Relaxed surfaces of Mn4GaSb (P-6m2)

Miller indices refer to the conventional cell with roughly a = 4.5 Å, c = 5.5 Å. A slab's termination, or an adsorbate's site, needn't be the most stable one. Unless it was free, the lattice is the bulk crystal's, which may come from another functional.

A (11-20) slab (6 Ga, 24 Mn and 6 Sb atoms), relaxed in r2SCAN:
36
Lattice="5.5126 0 0 0 7.7794 0 0 0 25.4522" pbc="T T F"
Sb 2.756 5.842 6.039
Mn 0 5.135 7.094
Mn 1.333 0.171 7.219
Mn 4.18 0.171 7.219
Mn 2.756 3.244 7.155
Ga 0 2.504 7.259
Mn 2.756 6.008 8.76
Ga 0 6.347 9.342
Sb 2.756 1.149 9.379
Mn 1.306 3.747 9.432
Mn 4.206 3.747 9.432
Mn 0 1.171 9.519
Sb 2.756 5.168 11.431
Ga 0 2.569 11.646
Mn 1.319 7.696 11.631
Mn 4.193 7.696 11.631
Mn 2.756 2.5 11.663
Mn 0 5.127 11.652
Mn 0 1.237 13.802
Mn 1.319 3.806 13.823
Mn 4.193 3.806 13.823
Mn 2.756 6.39 13.791
Ga 0 6.459 13.808
Sb 2.756 1.278 14.022
Mn 0 5.061 15.935
Mn 1.306 7.637 16.022
Mn 4.206 7.637 16.022
Ga 0 2.457 16.111
Sb 2.756 5.039 16.074
Mn 2.756 2.119 16.693
Mn 1.333 4.061 18.235
Mn 4.18 4.061 18.235
Ga 0 6.394 18.195
Mn 2.756 7.132 18.299
Mn 0 1.245 18.359
Sb 2.756 1.951 19.414

A (0001) slab (4 Ga, 16 Mn and 4 Sb atoms), relaxed in r2SCAN with the first 12 atoms held:
24
Lattice="4.4689 0 0 0 7.7794 0 0 0 23.8616" pbc="T T F"
Ga 2.234 1.282 9.896
Mn 0 2.584 9.896
Ga 0 5.172 9.896
Mn 2.234 6.473 9.896
Mn 2.234 3.871 11.209
Mn 0 7.761 11.209
Mn 2.234 1.321 12.653
Sb 0 2.629 12.653
Mn 0 5.211 12.653
Sb 2.234 6.519 12.653
Mn 2.234 3.871 14.096
Mn 0 7.761 14.096
Sb 0 2.496 6.949
Sb 2.234 6.385 6.949
Mn 2.234 1.188 7.382
Mn 0 5.078 7.382
Mn 2.234 3.854 8.524
Mn 0 7.744 8.524
Mn 0 2.642 15.446
Mn 2.234 6.532 15.446
Ga 2.234 1.321 15.722
Ga 0 5.211 15.722
Mn 0 0.096 16.662
Mn 2.234 3.986 16.662

A (10-12) slab (6 Ga, 24 Mn and 6 Sb atoms, net moment 2 μB), relaxed in r2SCAN with the first 12 atoms held:
36
Lattice="4.4689 0 0 0 9.5346 0 0 0 26.3036" pbc="T T F"
Sb 2.234 0.565 11.638
Mn 0 5.295 11.664
Mn 2.234 7.105 11.991
Mn 0 2.413 12.098
Ga 2.234 4.233 12.417
Mn 0 9.032 12.394
Mn 2.234 2.122 13.913
Sb 0 6.926 13.887
Mn 0 3.931 14.24
Mn 2.234 8.774 14.346
Mn 2.234 5.859 14.643
Ga 0 1.059 14.666
Sb 2.234 6.926 6.918
Mn 0 1.99 7.218
Mn 2.234 3.876 7.567
Mn 0 8.741 7.642
Ga 2.234 0.954 7.866
Mn 0 6.035 8.1
Sb 0 3.736 9.31
Mn 2.234 8.391 9.366
Mn 0 0.721 9.793
Mn 2.234 5.608 9.835
Mn 2.234 2.724 10.204
Ga 0 7.473 10.262
Sb 2.234 3.74 16.181
Mn 0 8.624 16.307
Mn 0 5.621 16.491
Mn 2.234 0.776 16.556
Ga 2.234 7.425 16.741
Mn 0 2.471 16.96
Mn 2.234 5.497 18.403
Mn 0 7.138 18.638
Sb 0 0.562 18.85
Mn 2.234 2.789 18.889
Ga 0 4.441 19.054
Mn 2.234 8.512 19.056

A (10-11) slab (8 Ga, 32 Mn and 8 Sb atoms, net moment 0.9 μB), relaxed in r2SCAN with the first 18 atoms held:
48
Lattice="7.0965 0 0 2.8142 8.5188 0 0 0 26.6553" pbc="T T F"
Sb 3.609 1.166 11.571
Sb 5.016 5.426 11.571
Mn 2.488 3.955 11.82
Mn 3.895 8.214 11.82
Ga 7.157 2.397 12.12
Ga 8.565 6.656 12.12
Mn 5.75 0.501 13.175
Mn 7.157 4.76 13.175
Mn 4.731 3.214 13.48
Mn 6.138 7.473 13.48
Mn 2.202 1.654 13.689
Mn 3.609 5.913 13.689
Sb 2.202 4.011 14.741
Sb 3.609 8.271 14.741
Mn 6.77 2.54 14.99
Mn 8.177 6.799 14.99
Ga 4.343 0.982 15.29
Ga 5.75 5.242 15.29
Sb 5.185 3.339 7.122
Sb 6.587 7.597 7.131
Mn 7.838 2.33 7.599
Mn 9.242 6.591 7.602
Mn 5.808 0.741 8.053
Mn 7.215 4.997 8.062
Mn 3.382 1.486 8.553
Mn 4.787 5.739 8.555
Ga 2.477 4.044 8.83
Ga 3.882 8.302 8.823
Mn 5.535 3.01 9.897
Mn 6.939 7.269 9.905
Mn 1.301 1.998 10.114
Mn 2.71 6.256 10.118
Mn 6.086 0.383 10.486
Mn 7.491 4.641 10.494
Mn 4.362 3.334 16.267
Mn 6.066 7.496 16.441
Mn 1.918 1.719 16.514
Mn 3.426 6.064 16.528
Mn 7.949 5.227 17.173
Mn 8.945 8.288 17.191
Sb 6.514 2.647 17.84
Mn 3.975 1.254 18.099
Mn 5.387 5.248 18.091
Ga 2.958 3.808 18.338
Ga 4.386 8 18.306
Mn 2.626 6.279 19.08
Sb 7.12 7.2 19.173
Mn 1.549 1.894 19.339
